Relaxed structures: Fm-3m NaCl(100) on Cmc21 Sr2Nb2O7(010)

3 cells of NaCl(100) on 2 of Sr2Nb2O7(010), with [011] along [100]; the film is strained by +0.9% and −3.0% in the plane and +0.6% along its normal. The learned potential PET-MAD placed the film on the substrate, for up to three pairs of terminations. DFT then relaxed up to 6 Å on each side of the interface, with the rest of the substrate held and the rest of the film rigid, and the same atoms of each slab alone.

The interface (21 Cl, 21 Na, 16 Nb, 56 O and 16 Sr atoms), relaxed in r2SCAN+rVV10:
130
Lattice="3.9609 0 0 0 11.4264 0 0 0 57.6" pbc="T T F"
O 0.002 1.044 6.903
O 0.002 6.757 6.903
O 0.003 3.892 7.281
O 0.003 9.605 7.281
Sr 1.982 2.408 7.592
Sr 1.982 8.121 7.592
Nb 0.004 5.456 8.175
Nb 0.004 11.169 8.175
O 1.982 5.666 8.557
O 1.982 11.379 8.557
O 0.002 1.749 9.584
O 0.002 7.462 9.584
O 0.002 4.607 10.129
O 0.002 10.32 10.129
Nb 0.012 2.877 11.039
Nb 0.012 8.59 11.039
Sr 1.985 0.021 11.191
Sr 1.985 5.734 11.191
O 1.982 2.993 11.274
O 1.982 8.706 11.274
O 0 1.424 12.38
O 0 7.137 12.38
O 0 4.28 12.796
O 0 9.994 12.796
O 1.98 0.142 13.891
O 1.98 5.855 13.891
Sr 1.98 2.875 13.966
Sr 1.98 8.588 13.966
Nb 0 0.006 14.142
Nb 0 5.72 14.142
O 0 1.74 15.06
O 0 7.453 15.06
O 0 4.558 15.563
O 0 10.271 15.563
O 1.98 2.883 16.615
O 1.98 8.596 16.615
Nb 0 2.689 16.918
Nb 0 8.402 16.918
O 0 1.18 17.929
O 0 6.893 17.929
Sr 1.98 5.352 18.085
Sr 1.98 11.065 18.085
O 0 3.9 18.331
O 0 9.613 18.331
O 1.98 1.043 20.172
O 1.98 6.756 20.172
Sr 0 2.495 20.417
Sr 0 8.209 20.417
O 1.98 4.036 20.573
O 1.98 9.749 20.573
Nb 1.98 5.546 21.585
Nb 1.98 11.259 21.585
O 0 0.026 21.887
O 0 5.739 21.887
O 1.98 1.701 22.94
O 1.98 7.414 22.94
O 1.98 4.597 23.442
O 1.98 10.31 23.442
Nb 1.98 2.863 24.36
Nb 1.98 8.576 24.36
Sr 0 0.018 24.537
Sr 0 5.731 24.537
O 0 2.998 24.611
O 0 8.712 24.611
O 1.98 1.424 25.707
O 1.98 7.137 25.707
O 1.98 4.28 26.122
O 1.98 9.994 26.122
O 0 0.153 27.219
O 0 5.839 27.229
Sr 0 2.884 27.34
Sr 0 8.592 27.27
Nb 1.98 0.032 27.459
Nb 1.98 5.725 27.456
O 1.98 7.468 28.326
O 1.981 1.732 28.427
O 1.98 4.574 28.898
O 1.98 10.315 28.903
O 0 8.57 29.881
O 0 2.821 29.987
Nb 1.981 8.358 30.233
Nb 1.981 2.645 30.366
Sr 0 5.344 30.973
Sr 0 11.002 31.015
O 1.98 6.789 31.102
O 1.981 1.114 31.343
O 1.98 3.976 31.612
O 1.981 9.589 31.59
Na 1.98 8.659 33.748
Cl 3.961 6.649 33.766
Na 1.98 1.119 33.876
Cl 3.96 10.642 33.941
Cl 0 2.902 33.984
Na 1.98 4.706 33.964
Cl 1.98 8.649 36.614
Cl 1.979 1.034 36.718
Na 3.96 2.932 36.717
Cl 1.98 4.862 36.713
Na 3.96 6.753 36.651
Na 3.96 10.569 36.701
Na 1.979 1.04 39.485
Cl 3.96 2.945 39.485
Na 1.979 4.849 39.485
Cl 3.96 6.754 39.485
Na 1.979 8.658 39.485
Cl 3.96 10.562 39.485
Cl 1.979 1.04 42.278
Na 3.96 2.945 42.278
Cl 1.979 4.849 42.278
Na 3.96 6.754 42.278
Cl 1.979 8.658 42.278
Na 3.96 10.562 42.278
Na 1.979 1.04 45.071
Cl 3.96 2.945 45.071
Na 1.979 4.849 45.071
Cl 3.96 6.754 45.071
Na 1.979 8.658 45.071
Cl 3.96 10.562 45.071
Cl 1.982 1.041 47.85
Cl 1.982 4.85 47.85
Cl 1.982 8.659 47.85
Na 0.009 2.95 47.881
Na 0.009 6.759 47.881
Na 0.009 10.568 47.881
Na 1.982 1.04 50.599
Na 1.982 4.849 50.599
Na 1.982 8.658 50.599
Cl 0.002 2.943 50.709
Cl 0.002 6.752 50.709
Cl 0.002 10.561 50.709

The strained slab of Fm-3m NaCl(100) alone (21 Cl and 21 Na atoms), relaxed in r2SCAN+rVV10:
42
Lattice="3.9609 0 0 0 11.4264 0 0 0 30.24" pbc="T T F"
Cl 0.004 2.956 6.693
Cl 0.009 6.765 6.696
Cl 0.003 10.576 6.693
Na 1.982 1.051 6.803
Na 1.985 4.861 6.802
Na 1.988 8.67 6.806
Cl 1.98 1.049 9.545
Na 0.001 2.956 9.506
Cl 1.979 4.859 9.543
Na 3.961 6.762 9.507
Cl 1.984 8.671 9.544
Na 0.005 10.577 9.504
Na 1.98 1.051 12.324
Cl 0 2.955 12.324
Na 1.98 4.86 12.324
Cl 0 6.764 12.324
Na 1.98 8.668 12.324
Cl 0 10.573 12.324
Cl 1.98 1.051 15.117
Na 0 2.955 15.117
Cl 1.98 4.86 15.117
Na 0 6.764 15.117
Cl 1.98 8.668 15.117
Na 0 10.573 15.117
Na 1.98 1.051 17.91
Cl 0 2.955 17.91
Na 1.98 4.86 17.91
Cl 0 6.764 17.91
Na 1.98 8.668 17.91
Cl 0 10.573 17.91
Cl 1.983 1.052 20.689
Na 0.01 2.961 20.719
Cl 1.983 4.86 20.689
Na 0.01 6.77 20.719
Cl 1.983 8.669 20.689
Na 0.01 10.578 20.719
Na 1.983 1.051 23.438
Na 1.983 4.859 23.438
Na 1.983 8.668 23.438
Cl 0.002 2.954 23.547
Cl 0.002 6.763 23.547
Cl 0.002 10.571 23.547
